Relaxed structures from a DFT study of Ca on Ga's site at the extrinsic stacking fault on (111) in GaAs (F-43m)

They can include metastable forms, forms that only their symmetry keeps from distorting, and reference structures, such as a clean host or a free molecule. Many lattices were held, and may come from another functional. Learned potentials proposed many of the starting structures, and made any amorphous part.

A periodic cell with the fault and a point defect at one site (84 As, 1 Ca and 83 Ga atoms, charge -1), relaxed in r2SCAN:
168
Lattice="12.0318 -6.9465 0 0 13.8931 0 0 0 22.9622" pbc="T T T"
As 10.02 -3.468 2.424
As 0.002 -0.001 2.434
As 4.012 0.005 2.446
As 8.021 0 2.434
As 12.023 0.002 2.423
As 2.012 3.468 2.446
As 6.011 3.469 2.445
As 10.035 3.478 2.424
As 4.011 6.943 2.434
As 8.031 6.949 2.424
As 2.008 10.408 2.424
As 6.016 10.408 2.423
Ga 12.022 -4.624 3.241
Ga 6.015 -1.174 3.24
Ga 8.034 2.324 3.24
Ga 1.993 5.793 3.24
Ga 6.03 5.793 3.241
Ga 2.009 12.72 3.241
Ga 8.023 -4.632 3.251
Ga 10.024 -1.157 3.258
Ga 4.012 2.314 3.312
Ga 10.031 5.789 3.258
Ga 0.001 9.261 3.251
Ga 4.012 9.257 3.257
As 8.022 -4.631 5.702
As 12.009 -4.619 5.681
As 6.017 -1.185 5.68
As 10.024 -1.157 5.712
As 8.045 2.328 5.68
As 1.983 5.802 5.681
As 6.038 5.803 5.681
As 10.03 5.79 5.711
As 0 9.262 5.701
As 4.01 9.258 5.711
As 2.005 12.709 5.681
As 4.011 2.315 5.773
Ga 10.022 -5.786 6.539
Ga 8.022 -2.321 6.539
Ga 12.03 -2.315 6.538
Ga 1.944 1.121 6.503
Ga 6.08 1.121 6.502
Ga 10.032 1.16 6.539
Ga 8.024 4.633 6.538
Ga 4.011 4.704 6.504
Ga 2.001 8.108 6.539
Ga 6.021 8.108 6.539
Ga 0 11.572 6.539
Ga 4.012 11.575 6.538
As 1.738 1.004 8.9
As 6.288 1.001 8.897
As 4.009 4.935 8.901
As 8.063 -2.361 9.007
As 4.01 -2.297 9.007
As 10.086 1.143 9.006
As 0.014 4.622 9.008
As 8.004 4.623 9.007
As 11.988 4.587 9.006
As 9.967 8.089 9.007
As 1.988 8.162 9.006
As 6.032 8.164 9.006
Ca 4.014 2.31 9.669
Ga 11.962 -4.658 9.812
Ga 6.073 -1.205 9.811
Ga 10.04 -1.166 9.816
Ga 8.09 2.29 9.811
Ga 10.011 5.78 9.817
Ga 1.993 5.861 9.811
Ga 6.024 5.862 9.811
Ga 0 9.262 9.834
Ga 4.01 9.279 9.816
Ga 8.021 9.26 9.834
Ga 1.946 12.69 9.811
As 8.02 -4.631 12.288
As 2.011 -1.151 12.277
As 6.01 -1.15 12.277
As 10.031 -1.161 12.277
As 0.008 2.318 12.277
As 8.013 2.318 12.276
As 2.007 5.781 12.277
As 6.013 5.782 12.277
As 10.022 5.787 12.278
As 0 9.262 12.288
As 4.01 9.268 12.277
As 4.011 2.317 12.432
Ga 6.016 -3.463 13.099
Ga 10.034 -3.479 13.1
Ga 0 0 13.095
Ga 8.021 0 13.094
Ga 6.004 3.468 13.15
Ga 10.018 3.468 13.099
Ga 0.008 6.943 13.099
Ga 4.01 6.947 13.094
Ga 8.012 6.943 13.1
Ga 2.003 10.43 13.1
Ga 4.01 0.014 13.151
Ga 2.016 3.467 13.151
As 6.017 -3.475 15.574
As 10.026 -3.472 15.575
As 0.003 0.001 15.574
As 4.011 -0.024 15.615
As 8.02 0.001 15.574
As 1.985 3.485 15.615
As 6.037 3.485 15.613
As 10.029 3.474 15.574
As -0.001 6.947 15.574
As 4.011 6.944 15.574
As 8.024 6.947 15.575
As 2.007 10.418 15.575
Ga 8.022 -4.631 16.39
Ga 12.023 -4.633 16.41
Ga 6.024 -1.165 16.41
Ga 10.025 -1.156 16.392
Ga 4.012 2.316 16.383
Ga 8.032 2.314 16.41
Ga 2.003 5.798 16.41
Ga 6.02 5.798 16.41
Ga 10.03 5.79 16.392
Ga 0.001 9.262 16.39
Ga 4.012 9.259 16.392
Ga 2 12.727 16.41
As 8.022 -4.632 18.849
As 4.012 2.314 18.846
As 0.001 9.26 18.848
As 12.029 -4.637 18.862
As 6.022 -1.16 18.862
As 10.03 -1.16 18.85
As 8.026 2.31 18.862
As 2.008 5.793 18.862
As 6.015 5.793 18.861
As 10.025 5.786 18.85
As 4.012 9.263 18.85
As 2 12.732 18.862
Ga 4.011 -2.315 19.671
Ga 8.026 -2.318 19.671
Ga 2.01 1.158 19.672
Ga 6.014 1.158 19.672
Ga 10.031 1.154 19.67
Ga 0.003 4.628 19.671
Ga 4.012 4.627 19.672
Ga 8.021 4.629 19.671
Ga 12.029 4.628 19.671
Ga 2.008 8.107 19.67
Ga 6.017 8.107 19.67
Ga 10.024 8.101 19.671
As 10.028 -5.79 22.122
As 4.012 -2.313 22.127
As 8.022 -2.317 22.122
As 2.007 1.156 22.127
As 6.016 1.156 22.127
As 10.027 1.156 22.122
As 0.005 4.627 22.126
As 4.011 4.629 22.127
As 8.019 4.628 22.126
As 2.007 8.102 22.122
As 6.017 8.102 22.122
As 0.001 11.576 22.122
Ga 10.026 -3.472 22.938
Ga 8.023 -0.002 22.945
Ga 12.03 -0.001 22.937
Ga 10.03 3.474 22.938
Ga 4.012 6.946 22.944
Ga 8.026 6.946 22.938
Ga 2.008 10.415 22.938
Ga 6.017 10.415 22.937
Ga 0.001 13.891 22.944
Ga 4.012 0.003 22.954
Ga 2.011 3.469 22.954
Ga 6.013 3.469 22.953

A periodic cell with the fault and a point defect at one site (84 As, 1 Ca and 83 Ga atoms, charge -1), relaxed in r2SCAN:
168
Lattice="12.0318 -6.9465 0 0 13.8931 0 0 0 22.9622" pbc="T T T"
As 10.026 -3.474 2.441
As 0 -0.001 2.436
As 4.011 -0.002 2.441
As 8.021 -0.001 2.413
As 2.005 3.473 2.441
As 6.007 3.468 2.443
As 10.025 3.472 2.441
As 4.01 6.945 2.413
As 8.02 6.944 2.441
As -0.001 6.955 2.443
As 2.005 10.419 2.441
As 6.023 10.414 2.442
Ga 6.023 -1.157 3.244
Ga 10.021 -1.153 3.245
Ga 8.018 2.307 3.245
Ga 2.01 5.794 3.245
Ga 6.008 5.79 3.245
Ga 4.013 9.253 3.244
Ga 2.004 -1.158 3.262
Ga 0 2.313 3.262
Ga 4.006 2.312 3.264
Ga 10.028 5.789 3.262
Ga 0 9.266 3.264
Ga 8.025 9.258 3.264
As 8.025 -4.635 5.713
As 2.01 -1.162 5.713
As 6.03 -1.157 5.692
As 10.018 -1.148 5.693
As 0 2.319 5.712
As 4.007 2.313 5.713
As 8.016 2.301 5.692
As 2.014 5.799 5.693
As 6.002 5.79 5.692
As 10.023 5.785 5.712
As 4.016 9.247 5.692
As 0 9.265 5.713
Ga 10.028 -5.79 6.547
Ga 4.034 -2.33 6.496
Ga 8.027 -2.319 6.536
Ga 2.006 1.157 6.547
Ga 6.011 1.152 6.535
Ga 10.025 1.163 6.536
Ga 4.005 4.629 6.536
Ga 8 4.617 6.497
Ga 0 4.655 6.497
Ga 2.007 8.11 6.536
Ga 6.021 8.099 6.536
Ga 0 11.577 6.547
As 4.051 -2.34 8.943
As 7.984 4.608 8.944
As 0 4.674 8.945
As 10.036 -5.795 9.008
As 8.033 -2.32 9.001
As 6.007 1.148 9.001
As 1.998 1.152 9.009
As 10.023 1.168 9.001
As 3.999 4.628 9.001
As 2.009 8.115 9.001
As 6.025 8.095 9.001
As 0.001 11.586 9.009
Ga 8.032 -4.639 9.832
Ga 2.063 -1.192 9.787
Ga 6.024 -1.169 9.82
Ga 10.03 -1.147 9.82
Ga 4 2.309 9.831
Ga 8.008 2.312 9.819
Ga 0 2.379 9.791
Ga 2.001 5.8 9.82
Ga 6.008 5.778 9.82
Ga 9.97 5.755 9.79
Ga 0 9.273 9.832
Ga 4.023 9.258 9.82
As 2.219 -1.28 12.18
As 0 2.545 12.186
As 9.823 5.671 12.184
As 8.042 -4.643 12.286
As 6.072 -1.178 12.273
As 10.018 -1.104 12.273
As 3.99 2.304 12.286
As 7.977 2.278 12.272
As 2.014 5.844 12.273
As 5.963 5.768 12.273
As 4.055 9.223 12.273
As 0 9.286 12.286
Ga 6.036 -3.486 13.092
Ga 10.033 -3.408 13.076
Ga 4.069 -0.039 13.075
Ga 8.023 -0.001 13.101
Ga 9.964 3.445 13.075
Ga 1.998 3.54 13.076
Ga 5.996 3.461 13.092
Ga 4.011 6.944 13.101
Ga 7.965 6.907 13.076
Ga 0 6.969 13.092
Ga 2.068 10.389 13.075
Ca 0.009 13.883 13.156
As 6.017 -3.475 15.567
As 10.038 -3.474 15.563
As 4.004 -0.009 15.562
As 8.021 0 15.576
As 12.03 0.001 15.568
As 1.993 3.473 15.563
As 6.015 3.473 15.567
As 10.021 3.484 15.563
As 4.01 6.946 15.576
As 8.028 6.936 15.563
As 2.011 10.43 15.562
As 0 0.001 15.885
Ga 8.028 -4.635 16.373
Ga 6.01 -1.157 16.387
Ga 10.027 -1.164 16.388
Ga 4.005 2.312 16.372
Ga 8.025 2.32 16.387
Ga 2.003 5.783 16.388
Ga 6.022 5.791 16.388
Ga 0.001 9.269 16.372
Ga 4.007 9.266 16.387
Ga 2.021 -1.166 16.47
Ga 0 2.335 16.47
Ga 10.012 5.78 16.47
As 8.026 -4.635 18.837
As 6.019 -1.165 18.85
As 4.005 2.312 18.836
As 8.013 2.316 18.85
As 6.012 5.781 18.85
As -0.001 9.268 18.836
As 4.017 9.262 18.85
As 2.041 -1.179 18.914
As 10.03 -1.152 18.85
As 0 2.358 18.915
As 2 5.794 18.85
As 9.989 5.767 18.914
Ga 10.026 -5.789 19.674
Ga 4.035 -2.33 19.708
Ga 8.028 -2.319 19.657
Ga 2.005 1.158 19.674
Ga 6.009 1.153 19.657
Ga 10.026 1.165 19.657
Ga 4.003 4.627 19.657
Ga 7.997 4.616 19.709
Ga 0 4.66 19.71
Ga 2.005 8.112 19.658
Ga 6.022 8.099 19.657
Ga 0 11.577 19.674
As 10.023 -5.788 22.132
As 8.024 -2.32 22.117
As 2.008 1.159 22.132
As 6.01 1.155 22.117
As 10.027 1.162 22.117
As 4.006 4.626 22.117
As 2.003 8.108 22.117
As 6.02 8.101 22.117
As -0.001 11.573 22.132
As -0.001 4.648 22.157
As 8.005 4.621 22.156
As 4.025 11.568 22.156
Ga 10.026 -3.472 22.95
Ga 0 -0.001 22.944
Ga 4.011 -0.002 22.95
Ga 8.021 -0.001 22.924
Ga 2.005 3.474 22.95
Ga 10.025 3.472 22.95
Ga 4.01 6.946 22.924
Ga 8.019 6.945 22.95
Ga 2.006 10.418 22.95
Ga 6.029 -3.482 22.953
Ga 6.002 3.464 22.954
Ga -0.001 6.962 22.954

A periodic cell with the fault and a point defect at one site (84 As, 1 Ca and 83 Ga atoms, charge -1), relaxed in r2SCAN:
168
Lattice="12.0318 -6.9465 0 0 13.8931 0 0 0 22.9622" pbc="T T T"
As 6.007 -3.468 2.433
As 9.992 -3.453 2.376
As 0.008 0.003 2.438
As 4.004 0.004 2.439
As 8.012 0.006 2.433
As 2.006 3.465 2.439
As 6.053 3.495 2.376
As 10.038 3.479 2.434
As 0.001 6.935 2.433
As 4.011 6.935 2.434
As 8.032 6.953 2.434
As 2.006 10.377 2.376
Ga 8.015 -4.622 3.248
Ga 11.978 -4.6 3.218
Ga 10.016 -1.156 3.248
Ga 4.067 2.347 3.216
Ga 8.03 2.324 3.248
Ga 6.029 5.792 3.248
Ga 0.005 9.251 3.248
Ga 4.008 9.251 3.248
Ga 2.006 12.671 3.217
Ga 6.007 -1.152 3.264
Ga 2.006 5.777 3.265
Ga 10.038 5.795 3.265
As 11.83 -4.513 5.615
As 4.218 2.435 5.613
As 2.007 12.496 5.614
As 5.996 -1.145 5.719
As 9.984 -1.122 5.703
As 8.076 2.336 5.704
As 12.023 2.26 5.704
As 2.006 5.765 5.72
As 6.06 5.825 5.704
As 10.048 5.801 5.721
As 4.022 9.205 5.704
As 7.97 9.282 5.704
Ga 9.973 -5.749 6.509
Ga 8.003 -2.304 6.524
Ga 11.971 -2.287 6.509
Ga 6.073 1.198 6.509
Ga 10.028 1.157 6.533
Ga 8.042 4.643 6.525
Ga 4.074 4.66 6.509
Ga 2.006 8.082 6.525
Ga 6.018 8.104 6.533
Ga 0.007 11.51 6.509
Ga 4.006 11.509 6.509
Ca 2.009 1.156 6.587
As 10.033 -5.78 8.996
As 8.019 -2.315 8.999
As 12.027 -2.326 8.996
As 6.01 1.167 8.995
As 10.026 1.158 9.007
As 4.016 4.621 8.996
As 8.023 4.633 9
As 2.005 8.101 9
As 6.016 8.105 9.007
As 0.012 11.578 8.996
As 3.999 11.578 8.996
As 2.006 1.157 9.315
Ga 8.027 -4.633 9.819
Ga 6.01 -1.155 9.807
Ga 10.03 -1.162 9.819
Ga 8.016 2.314 9.819
Ga 2.005 5.781 9.808
Ga 6.012 5.785 9.819
Ga 10.033 5.792 9.808
Ga 0.001 9.267 9.82
Ga 4.008 9.267 9.819
Ga 12.016 -4.623 9.9
Ga 4.026 2.324 9.9
Ga 2.005 12.717 9.9
As 8.019 -4.625 12.279
As 11.995 -4.61 12.341
As 6.012 -1.156 12.27
As 10.019 -1.16 12.279
As 4.047 2.336 12.341
As 8.023 2.322 12.279
As 2.006 5.784 12.271
As 6.023 5.787 12.279
As 10.031 5.79 12.271
As 0.004 9.256 12.28
As 4.006 9.257 12.279
As 2.005 12.692 12.341
Ga 10.002 -3.46 13.145
Ga 0.001 0 13.107
Ga 4.009 0 13.107
Ga 8.018 0.005 13.095
Ga 12.028 -0.007 13.095
Ga 2.005 3.471 13.107
Ga 6.04 3.487 13.144
Ga 10.032 3.472 13.095
Ga 4.014 6.941 13.095
Ga 8.024 6.951 13.095
Ga 2.005 10.391 13.145
Ga 6.009 10.419 13.094
As 10.014 -3.466 15.606
As 0.001 0 15.577
As 4.01 0 15.577
As 8.019 0.003 15.568
As 12.03 -0.004 15.569
As 2.006 3.473 15.577
As 6.029 3.481 15.605
As 10.031 3.473 15.569
As 4.013 6.943 15.569
As 8.024 6.949 15.569
As 2.006 10.404 15.606
As 6.012 10.419 15.568
Ga 12.03 -4.63 16.397
Ga 6.015 -1.158 16.387
Ga 10.023 -1.148 16.403
Ga 4.013 2.317 16.396
Ga 8.032 2.314 16.403
Ga 12.026 2.307 16.403
Ga 2.006 5.787 16.387
Ga 6.021 5.798 16.403
Ga 10.029 5.789 16.387
Ga 4.018 9.253 16.403
Ga 8.011 9.261 16.402
Ga 2.006 12.733 16.397
As 6.012 -1.156 18.836
As 0.001 2.314 18.85
As 4.01 2.315 18.85
As 2.005 5.783 18.836
As 10.031 5.791 18.837
As 2.005 -1.157 18.85
As 10.026 -1.154 18.854
As 8.026 2.314 18.854
As 12.028 2.31 18.854
As 6.018 5.793 18.854
As 4.015 9.258 18.854
As 8.016 9.26 18.854
Ga 4.012 -2.315 19.664
Ga 8.012 -2.31 19.654
Ga 2.006 1.157 19.675
Ga 6.016 1.156 19.664
Ga 10.026 1.157 19.682
Ga 0.001 4.63 19.664
Ga 4.01 4.632 19.664
Ga 8.031 4.636 19.655
Ga 2.006 8.093 19.655
Ga 6.016 8.104 19.682
Ga 10.026 8.103 19.664
Ga -0.001 11.577 19.664
As 10.03 -5.787 22.114
As 4.007 -2.315 22.114
As 8.002 -2.304 22.1
As 2.006 1.157 22.127
As 6.014 1.16 22.114
As 10.027 1.157 22.133
As 0 4.627 22.114
As 4.012 4.628 22.115
As 8.043 4.643 22.101
As 2.005 8.08 22.1
As 6.016 8.104 22.133
As 0.004 11.577 22.115
Ga 6.009 -3.469 22.942
Ga 10.003 -3.46 22.904
Ga 8.015 0.004 22.943
Ga 6.041 3.487 22.903
Ga 10.035 3.476 22.944
Ga 0 6.938 22.943
Ga 4.012 6.938 22.944
Ga 8.029 6.951 22.944
Ga 2.006 10.391 22.904
Ga 0.001 -0.001 22.95
Ga 4.012 -0.001 22.952
Ga 2.006 3.474 22.952

A periodic cell with the fault and a point defect at one site (84 As, 1 Ca and 83 Ga atoms, charge -1), relaxed in r2SCAN:
168
Lattice="12.0318 -6.9465 0 0 13.8931 0 0 0 22.9622" pbc="T T T"
Ga 8.039 -0.01 0.011
Ga 12.018 6.937 0.012
Ga 4.012 6.965 0.011
As 6.017 -3.47 2.433
As 10.031 -3.477 2.434
As 4.012 -0.003 2.443
As 2.005 3.474 2.443
As 6.019 3.474 2.443
As 10.024 3.47 2.434
As 0.005 6.944 2.433
As 8.018 6.944 2.434
As 2.006 10.423 2.434
As 8.033 -0.007 2.46
As 12.023 6.94 2.461
As 4.012 6.958 2.461
Ga 8.022 -4.632 3.247
Ga 0.001 9.261 3.246
Ga 2.006 -1.158 3.263
Ga 6.018 -1.158 3.262
Ga 10.038 -1.165 3.26
Ga 0.002 2.314 3.263
Ga 4.012 2.315 3.256
Ga 8.023 2.314 3.262
Ga 2.008 5.789 3.262
Ga 6.017 5.789 3.262
Ga 10.017 5.782 3.26
Ga 4.012 9.273 3.26
As 8.022 -4.632 5.699
As 2.006 -1.158 5.717
As 6.019 -1.158 5.716
As 10.036 -1.163 5.709
As 0.002 2.313 5.717
As 4.012 2.314 5.711
As 8.023 2.313 5.716
As 2.008 5.788 5.716
As 6.016 5.788 5.717
As 10.02 5.783 5.709
As 0.002 9.261 5.699
As 4.012 9.271 5.709
Ga 4.013 -2.313 6.543
Ga 8.029 -2.318 6.527
Ga 2.01 1.159 6.544
Ga 6.015 1.158 6.545
Ga 10.033 1.153 6.528
Ga 0.005 4.629 6.543
Ga 4.012 4.627 6.544
Ga 8.021 4.629 6.543
Ga 12.028 4.628 6.527
Ga 2.009 8.11 6.527
Ga 6.017 8.109 6.528
Ga 10.023 8.1 6.527
As 4.012 -2.311 9.005
As 8.034 -2.321 8.99
As 10.037 1.148 8.99
As 2.012 1.16 9.011
As 6.012 1.16 9.012
As 0.005 4.627 9.005
As 4.012 4.624 9.012
As 8.018 4.627 9.006
As 12.021 4.625 8.99
As 2.009 8.115 8.99
As 6.015 8.116 8.991
As 10.018 8.095 8.99
Ga 8.022 -4.632 9.821
Ga 12.02 -4.643 9.81
Ga 6.032 -1.164 9.81
Ga 10.033 -1.162 9.828
Ga 8.034 2.303 9.811
Ga 2.009 5.803 9.81
Ga 6.013 5.804 9.811
Ga 10.021 5.784 9.827
Ga 0.001 9.26 9.821
Ga 4.011 9.267 9.827
Ga 1.99 12.729 9.81
Ga 4.011 2.314 9.879
As 12.011 -4.645 12.248
As 6.039 -1.172 12.248
As 8.044 2.301 12.249
As 2.007 5.814 12.249
As 6.017 5.814 12.249
As 1.983 12.721 12.248
As 8.023 -4.632 12.268
As 10.032 -1.161 12.279
As 4.011 2.315 12.336
As 10.024 5.785 12.278
As 0.001 9.261 12.268
As 4.013 9.266 12.278
Ga 6.023 -3.477 13.104
Ga 10.023 -3.478 13.104
Ga 4.011 -0.071 13.068
Ga 8.025 -0.003 13.104
Ga 1.945 3.507 13.069
Ga 6.076 3.507 13.068
Ga 10.032 3.469 13.104
Ga 4.011 6.949 13.104
Ga 12.029 6.944 13.105
Ga 0.001 6.951 13.105
Ga 8.022 6.951 13.104
Ga 2.001 10.416 13.104
As 4.012 -0.301 15.466
As 1.749 3.622 15.467
As 6.276 3.623 15.466
As 9.97 -3.46 15.572
As 0.017 0.008 15.572
As 8.009 0.009 15.572
As 11.994 0.043 15.572
As 10.086 3.487 15.572
As 4.013 6.929 15.572
As 8.065 6.989 15.572
As 1.991 10.361 15.572
As 6.035 10.363 15.572
Ca 4.014 2.314 16.272
Ga 8.023 -4.631 16.404
Ga 11.967 -4.604 16.377
Ga 6.029 -1.228 16.377
Ga 10.015 -1.15 16.382
Ga 8.09 2.342 16.377
Ga 1.952 5.833 16.377
Ga 6.075 5.833 16.377
Ga 10.044 5.797 16.383
Ga 4.014 9.246 16.382
Ga 0.002 9.261 16.404
Ga 1.997 12.663 16.377
As 2.008 -1.151 18.845
As 6.017 -1.15 18.845
As 10.025 -1.156 18.844
As 0.009 2.312 18.845
As 8.016 2.313 18.845
As 2.013 5.784 18.846
As 6.012 5.784 18.845
As 10.031 5.79 18.845
As 4.012 9.259 18.844
As 8.023 -4.631 18.862
As 0.002 9.262 18.862
As 4.012 2.316 19.035
Ga 10.037 -5.786 19.665
Ga 4.012 -2.314 19.654
Ga 8.017 -2.31 19.664
Ga 2.013 1.161 19.72
Ga 6.012 1.161 19.72
Ga 10.02 1.161 19.664
Ga 0.003 4.63 19.654
Ga 4.013 4.625 19.72
Ga 8.022 4.63 19.654
Ga 2.009 8.096 19.664
Ga 6.016 8.096 19.664
Ga 0.009 11.583 19.665
As 4.012 -2.313 22.118
As 8.028 -2.315 22.127
As 10.029 1.152 22.126
As 0.003 4.629 22.118
As 8.02 4.629 22.118
As 12.028 4.632 22.127
As 2.01 8.108 22.127
As 6.014 8.107 22.127
As 10.026 8.098 22.127
As 1.98 1.142 22.169
As 6.044 1.142 22.169
As 4.012 4.661 22.169
Ga 6.018 -3.469 22.936
Ga 10.032 -3.477 22.938
Ga 4.012 0 22.946
Ga 2.007 3.473 22.946
Ga 6.017 3.473 22.946
Ga 10.024 3.469 22.937
Ga 0.006 6.944 22.936
Ga 8.018 6.944 22.938
Ga 2.006 10.425 22.938

A periodic cell with the fault and a point defect at one site (84 As, 1 Ca and 83 Ga atoms, charge -1), relaxed in r2SCAN:
168
Lattice="12.0318 -6.9465 0 0 13.8931 0 0 0 22.9622" pbc="T T T"
Ga 4.024 -0.008 0.054
Ga 2.006 3.487 0.054
Ga 12.02 6.938 0.055
As 6.022 -3.474 2.437
As 10.03 -3.476 2.431
As 8.024 -0.006 2.438
As 6.013 3.471 2.43
As 10.021 3.472 2.438
As 0.004 6.95 2.437
As 8.019 6.941 2.438
As 4.008 6.95 2.438
As 2.006 10.422 2.43
As 4.047 -0.022 2.498
As 2.006 3.513 2.499
As 11.996 6.924 2.499
Ga 10.032 -1.16 3.249
Ga 8.018 2.311 3.248
Ga 6.011 5.786 3.248
Ga 0 9.266 3.249
Ga 4.013 9.266 3.249
Ga 8.026 9.258 3.249
Ga 2.006 -1.159 3.261
Ga 6.04 -1.173 3.293
Ga 0.001 2.314 3.261
Ga 4.012 2.314 3.261
Ga 2.006 5.815 3.294
Ga 10.003 5.773 3.294
As 8.026 -4.632 5.707
As 12.03 -4.63 5.719
As 6.032 -1.167 5.739
As 10.03 -1.161 5.707
As 4.014 2.316 5.718
As 8.018 2.314 5.706
As 2.007 5.805 5.739
As 6.014 5.785 5.707
As 10.013 5.78 5.74
As 0.003 9.265 5.707
As 4.011 9.265 5.707
As 2.007 12.731 5.718
Ga 4.014 -2.317 6.541
Ga 8.034 -2.322 6.548
Ga 2.007 1.157 6.537
Ga 6.019 1.156 6.541
Ga 10.028 1.158 6.52
Ga 0.002 4.633 6.541
Ga 4.012 4.632 6.541
Ga 8.011 4.624 6.548
Ga 2.007 8.117 6.548
Ga 6.018 8.103 6.52
Ga 10.026 8.102 6.541
Ga 0 11.576 6.541
As 10.028 -5.789 9.009
As 4.012 -2.316 9.008
As 8.028 -2.319 9.011
As 2.007 1.157 9.005
As 6.017 1.158 9.008
As 10.028 1.157 8.984
As 0.001 4.63 9.008
As 4.012 4.63 9.008
As 8.017 4.628 9.011
As 2.007 8.11 9.011
As 6.017 8.104 8.985
As 0.002 11.577 9.008
Ga 2.007 -1.157 9.833
Ga 6.019 -1.159 9.825
Ga 10.03 -1.151 9.82
Ga 0.003 2.314 9.832
Ga 4.01 2.313 9.833
Ga 8.028 2.309 9.819
Ga 12.025 2.313 9.819
Ga 2.007 5.79 9.825
Ga 6.015 5.796 9.819
Ga 10.025 5.787 9.825
Ga 4.019 9.26 9.819
Ga 8.017 9.256 9.82
As 12.03 -4.63 12.28
As 6.016 -1.157 12.275
As 10.025 -1.146 12.264
As 4.017 2.318 12.281
As 8.037 2.312 12.263
As 12.024 2.305 12.263
As 2.007 5.787 12.275
As 6.021 5.802 12.263
As 10.029 5.789 12.275
As 4.022 9.252 12.263
As 8.01 9.258 12.264
As 2.007 12.73 12.281
Ga 6.013 -3.471 13.103
Ga 10.007 -3.462 13.066
Ga 4.013 -0.001 13.112
Ga 8.019 0.002 13.103
Ga 2.007 3.474 13.111
Ga 6.04 3.486 13.064
Ga 10.032 3.475 13.103
Ga 0.001 6.941 13.103
Ga 4.012 6.941 13.103
Ga 8.026 6.949 13.104
Ga 2.006 10.394 13.065
Ga 0 13.891 13.111
As 9.99 -3.452 15.513
As 6.055 3.495 15.511
As 2.007 10.374 15.512
As 0.009 0.003 15.574
As 4.004 0.003 15.575
As 8.016 0.008 15.569
As 12.03 -0.011 15.569
As 2.006 3.464 15.574
As 10.039 3.475 15.569
As 4.015 6.935 15.569
As 8.03 6.954 15.569
As 6.007 10.422 15.569
Ga 8.015 -4.622 16.39
Ga 11.977 -4.6 16.357
Ga 6.009 -1.153 16.396
Ga 10.017 -1.156 16.389
Ga 4.068 2.348 16.355
Ga 8.03 2.325 16.389
Ga 2.007 5.777 16.396
Ga 6.029 5.79 16.389
Ga 10.037 5.794 16.396
Ga 0.006 9.25 16.39
Ga 4.009 9.25 16.389
Ga 2.006 12.669 16.355
As 4.223 2.438 18.749
As 2.006 12.487 18.749
As 11.826 -4.512 18.752
As 9.986 -1.124 18.845
As 8.074 2.333 18.845
As 12.022 2.262 18.846
As 6.058 5.823 18.845
As 4.023 9.207 18.845
As 7.972 9.28 18.845
As 6 -1.148 18.851
As 2.006 5.769 18.851
As 10.044 5.798 18.851
Ga 9.974 -5.757 19.642
Ga 11.978 -2.285 19.641
Ga 6.072 1.191 19.641
Ga 4.066 4.663 19.641
Ga 0 11.514 19.641
Ga 4.012 11.513 19.641
Ga 8.003 -2.305 19.659
Ca 2.011 1.152 19.696
Ga 10.028 1.156 19.665
Ga 8.04 4.641 19.659
Ga 2.007 8.083 19.658
Ga 6.018 8.103 19.665
As 10.035 -5.792 22.116
As 4.009 -2.309 22.115
As 8.02 -2.315 22.121
As 6.009 1.155 22.115
As 10.027 1.157 22.127
As 0.006 4.625 22.115
As 4.005 4.625 22.115
As 8.024 4.632 22.121
As 2.006 8.1 22.12
As 6.017 8.103 22.127
As 0.003 11.584 22.115
As 2.005 1.157 22.425
Ga 6.009 -3.469 22.935
Ga 10.03 -3.476 22.931
Ga 8.014 0.004 22.937
Ga 6.014 3.471 22.93
Ga 10.035 3.478 22.937
Ga 0.001 6.937 22.936
Ga 4.011 6.937 22.937
Ga 8.03 6.95 22.937
Ga 2.006 10.422 22.93
